Relaxed structures from a DFT study of the reaction H* + H* → H2(g) (recombinative desorption) with one atom from each of two neighbouring top atoms that aren't dimerised (GeH-H and GeH-H) on H-covered Si(001)-2×1, with its top three layers of Ge

They can include metastable forms and reference structures, such as a clean host or a free molecule. Learned potentials proposed many of the starting structures, and made any amorphous part.

A slab (Ge48H50Si64), relaxed in r2SCAN+rVV10 with the first 64 atoms held:
162
Lattice="15.3748 0 0 0 15.3748 0 0 0 27.5" pbc="T T F"
H 1.922 0.789 6
H 5.766 0.789 6
H 9.609 0.789 6
H 13.453 0.789 6
H 1.922 3.055 6
H 5.766 3.055 6
H 9.609 3.055 6
H 13.453 3.055 6
H 1.922 4.633 6
H 5.766 4.633 6
H 9.609 4.633 6
H 13.453 4.633 6
H 1.922 6.899 6
H 5.766 6.899 6
H 9.609 6.899 6
H 13.453 6.899 6
H 1.922 8.476 6
H 5.766 8.476 6
H 9.609 8.476 6
H 13.453 8.476 6
H 1.922 10.742 6
H 5.766 10.742 6
H 9.609 10.742 6
H 13.453 10.742 6
H 1.922 12.32 6
H 5.766 12.32 6
H 9.609 12.32 6
H 13.453 12.32 6
H 1.922 14.586 6
H 5.766 14.586 6
H 9.609 14.586 6
H 13.453 14.586 6
Si 1.922 1.922 6.968
Si 5.766 1.922 6.968
Si 9.609 1.922 6.968
Si 13.453 1.922 6.968
Si 1.922 5.766 6.968
Si 5.766 5.766 6.968
Si 9.609 5.766 6.968
Si 13.453 5.766 6.968
Si 1.922 9.609 6.968
Si 5.766 9.609 6.968
Si 9.609 9.609 6.968
Si 13.453 9.609 6.968
Si 1.922 13.453 6.968
Si 5.766 13.453 6.968
Si 9.609 13.453 6.968
Si 13.453 13.453 6.968
Si 0 1.922 8.327
Si 3.844 1.922 8.327
Si 7.687 1.922 8.327
Si 11.531 1.922 8.327
Si 0 5.766 8.327
Si 3.844 5.766 8.327
Si 7.687 5.766 8.327
Si 11.531 5.766 8.327
Si 0 9.609 8.327
Si 3.844 9.609 8.327
Si 7.687 9.609 8.327
Si 11.531 9.609 8.327
Si 0 13.453 8.327
Si 3.844 13.453 8.327
Si 7.687 13.453 8.327
Si 11.531 13.453 8.327
Si 3.869 0 9.686
Si 7.662 0 9.685
Si 11.556 0 9.685
Si 15.35 0 9.686
Si 3.862 3.84 9.677
Si 7.675 3.848 9.693
Si 11.544 3.848 9.694
Si 15.356 3.84 9.677
Si 3.868 7.687 9.684
Si 7.657 7.687 9.684
Si 11.562 7.687 9.684
Si 15.351 7.687 9.684
Si 3.862 11.535 9.677
Si 7.675 11.527 9.693
Si 11.544 11.527 9.693
Si 15.357 11.535 9.677
Si 1.922 0 10.971
Si 9.609 0 10.969
Si 1.922 3.842 10.97
Si 9.609 3.879 11.017
Si 1.922 7.687 10.97
Si 9.609 7.687 10.96
Si 1.922 11.532 10.97
Si 9.609 11.496 11.017
Si 5.766 0 11.106
Si 13.452 0 11.106
Si 5.758 3.829 11.082
Si 13.46 3.829 11.082
Si 5.762 7.688 11.106
Si 13.457 7.687 11.106
Si 5.758 11.546 11.082
Si 13.46 11.545 11.082
Ge 1.922 1.922 12.33
Ge 9.609 1.924 12.333
Ge 1.922 5.764 12.329
Ge 1.922 9.61 12.328
Ge 1.922 13.453 12.331
Ge 9.61 13.45 12.332
Ge 9.609 5.829 12.392
Ge 9.609 9.546 12.392
Ge 5.765 1.923 12.542
Ge 13.453 1.922 12.542
Ge 5.756 5.737 12.512
Ge 13.462 5.737 12.512
Ge 5.756 9.638 12.512
Ge 13.462 9.638 12.512
Ge 5.765 13.452 12.542
Ge 13.453 13.452 12.542
Ge 0.088 1.922 13.902
Ge 3.756 1.923 13.902
Ge 7.776 1.924 13.904
Ge 11.443 1.923 13.903
Ge 0.082 5.762 13.892
Ge 3.761 5.762 13.892
Ge 7.732 5.762 13.908
Ge 11.487 5.763 13.908
Ge 0.082 9.612 13.892
Ge 3.761 9.613 13.892
Ge 7.731 9.612 13.908
Ge 11.487 9.612 13.908
Ge 0.088 13.452 13.902
Ge 3.756 13.452 13.903
Ge 7.776 13.451 13.903
Ge 11.443 13.451 13.904
Ge 0.683 0 15.218
Ge 3.16 0 15.218
Ge 8.371 0 15.222
Ge 10.848 0 15.222
Ge 0.683 3.846 15.217
Ge 3.16 3.847 15.217
Ge 8.372 3.848 15.223
Ge 10.848 3.848 15.222
Ge 0.687 7.687 15.2
Ge 3.157 7.688 15.2
Ge 0.684 11.527 15.217
Ge 3.16 11.528 15.217
Ge 8.371 11.527 15.222
Ge 10.847 11.527 15.223
Ge 7.517 7.687 15.322
Ge 11.701 7.687 15.322
H 6.105 7.687 15.92
H 13.113 7.687 15.921
H 8.507 7.688 16.487
H 10.71 7.687 16.486
H 0.093 0 16.636
H 3.751 0.001 16.636
H 7.78 -0.001 16.639
H 11.439 0 16.639
H 0.091 3.847 16.634
H 3.752 3.848 16.634
H 7.784 3.842 16.642
H 11.436 3.841 16.641
H 0.119 7.687 16.626
H 3.725 7.688 16.626
H 0.091 11.526 16.633
H 3.752 11.526 16.634
H 7.783 11.534 16.641
H 11.435 11.533 16.642

A slab (Ge48H48Si64), relaxed in r2SCAN+rVV10 with the first 64 atoms held:
160
Lattice="15.3748 0 0 0 15.3748 0 0 0 27.5" pbc="T T F"
H 1.922 0.789 6
H 5.766 0.789 6
H 9.609 0.789 6
H 13.453 0.789 6
H 1.922 3.055 6
H 5.766 3.055 6
H 9.609 3.055 6
H 13.453 3.055 6
H 1.922 4.633 6
H 5.766 4.633 6
H 9.609 4.633 6
H 13.453 4.633 6
H 1.922 6.899 6
H 5.766 6.899 6
H 9.609 6.899 6
H 13.453 6.899 6
H 1.922 8.476 6
H 5.766 8.476 6
H 9.609 8.476 6
H 13.453 8.476 6
H 1.922 10.742 6
H 5.766 10.742 6
H 9.609 10.742 6
H 13.453 10.742 6
H 1.922 12.32 6
H 5.766 12.32 6
H 9.609 12.32 6
H 13.453 12.32 6
H 1.922 14.586 6
H 5.766 14.586 6
H 9.609 14.586 6
H 13.453 14.586 6
Si 1.922 1.922 6.968
Si 5.766 1.922 6.968
Si 9.609 1.922 6.968
Si 13.453 1.922 6.968
Si 1.922 5.766 6.968
Si 5.766 5.766 6.968
Si 9.609 5.766 6.968
Si 13.453 5.766 6.968
Si 1.922 9.609 6.968
Si 5.766 9.609 6.968
Si 9.609 9.609 6.968
Si 13.453 9.609 6.968
Si 1.922 13.453 6.968
Si 5.766 13.453 6.968
Si 9.609 13.453 6.968
Si 13.453 13.453 6.968
Si 0 1.922 8.327
Si 3.844 1.922 8.327
Si 7.687 1.922 8.327
Si 11.531 1.922 8.327
Si 0 5.766 8.327
Si 3.844 5.766 8.327
Si 7.687 5.766 8.327
Si 11.531 5.766 8.327
Si 0 9.609 8.327
Si 3.844 9.609 8.327
Si 7.687 9.609 8.327
Si 11.531 9.609 8.327
Si 0 13.453 8.327
Si 3.844 13.453 8.327
Si 7.687 13.453 8.327
Si 11.531 13.453 8.327
Si 3.868 0 9.685
Si 7.663 0 9.685
Si 11.555 0 9.685
Si 15.351 0 9.685
Si 3.868 3.844 9.685
Si 7.663 3.844 9.685
Si 11.555 3.844 9.685
Si 15.351 3.844 9.685
Si 3.868 7.687 9.685
Si 7.663 7.687 9.685
Si 11.555 7.687 9.685
Si 15.351 7.687 9.685
Si 3.868 11.531 9.685
Si 7.663 11.531 9.685
Si 11.555 11.531 9.685
Si 15.351 11.531 9.685
Si 1.922 0 10.972
Si 9.609 0 10.971
Si 1.922 3.844 10.972
Si 9.609 3.844 10.971
Si 1.922 7.687 10.971
Si 9.609 7.687 10.972
Si 1.922 11.531 10.972
Si 9.609 11.531 10.972
Si 5.766 0 11.104
Si 13.453 0 11.103
Si 5.766 3.844 11.103
Si 13.453 3.844 11.103
Si 5.766 7.687 11.103
Si 13.453 7.688 11.103
Si 5.766 11.531 11.103
Si 13.453 11.531 11.103
Ge 1.922 1.922 12.331
Ge 9.608 1.922 12.331
Ge 1.922 5.766 12.331
Ge 9.609 5.766 12.33
Ge 1.922 9.609 12.33
Ge 9.609 9.609 12.332
Ge 1.922 13.453 12.332
Ge 9.61 13.453 12.33
Ge 5.765 1.922 12.542
Ge 13.453 1.922 12.542
Ge 5.766 5.765 12.542
Ge 13.453 5.766 12.542
Ge 5.765 9.609 12.542
Ge 13.453 9.609 12.542
Ge 5.766 13.453 12.542
Ge 13.453 13.453 12.542
Ge 0.087 1.922 13.901
Ge 3.756 1.922 13.902
Ge 7.774 1.922 13.903
Ge 11.443 1.922 13.901
Ge 0.087 5.765 13.901
Ge 3.757 5.766 13.902
Ge 7.775 5.766 13.902
Ge 11.444 5.766 13.901
Ge 0.087 9.609 13.901
Ge 3.756 9.61 13.901
Ge 7.774 9.609 13.903
Ge 11.443 9.609 13.902
Ge 0.087 13.453 13.902
Ge 3.757 13.453 13.902
Ge 7.775 13.453 13.9
Ge 11.444 13.453 13.902
Ge 0.684 0.001 15.22
Ge 3.161 0.001 15.22
Ge 8.37 -0.001 15.219
Ge 10.846 0 15.218
Ge 0.682 3.843 15.219
Ge 3.159 3.844 15.219
Ge 8.372 3.844 15.22
Ge 10.848 3.844 15.218
Ge 0.684 7.687 15.219
Ge 3.16 7.688 15.219
Ge 8.37 7.687 15.22
Ge 10.847 7.687 15.22
Ge 0.684 11.531 15.219
Ge 3.161 11.531 15.219
Ge 8.37 11.532 15.219
Ge 10.846 11.531 15.219
H 0.092 0.001 16.637
H 3.753 0.002 16.637
H 11.437 0.001 16.636
H 0.09 3.843 16.635
H 3.75 3.843 16.636
H 7.781 3.845 16.637
H 11.44 3.844 16.635
H 0.093 7.687 16.636
H 3.752 7.69 16.635
H 7.779 7.685 16.637
H 11.438 7.686 16.637
H 0.093 11.53 16.636
H 3.752 11.53 16.636
H 7.779 11.534 16.636
H 11.437 11.531 16.636
H 7.779 15.373 16.636
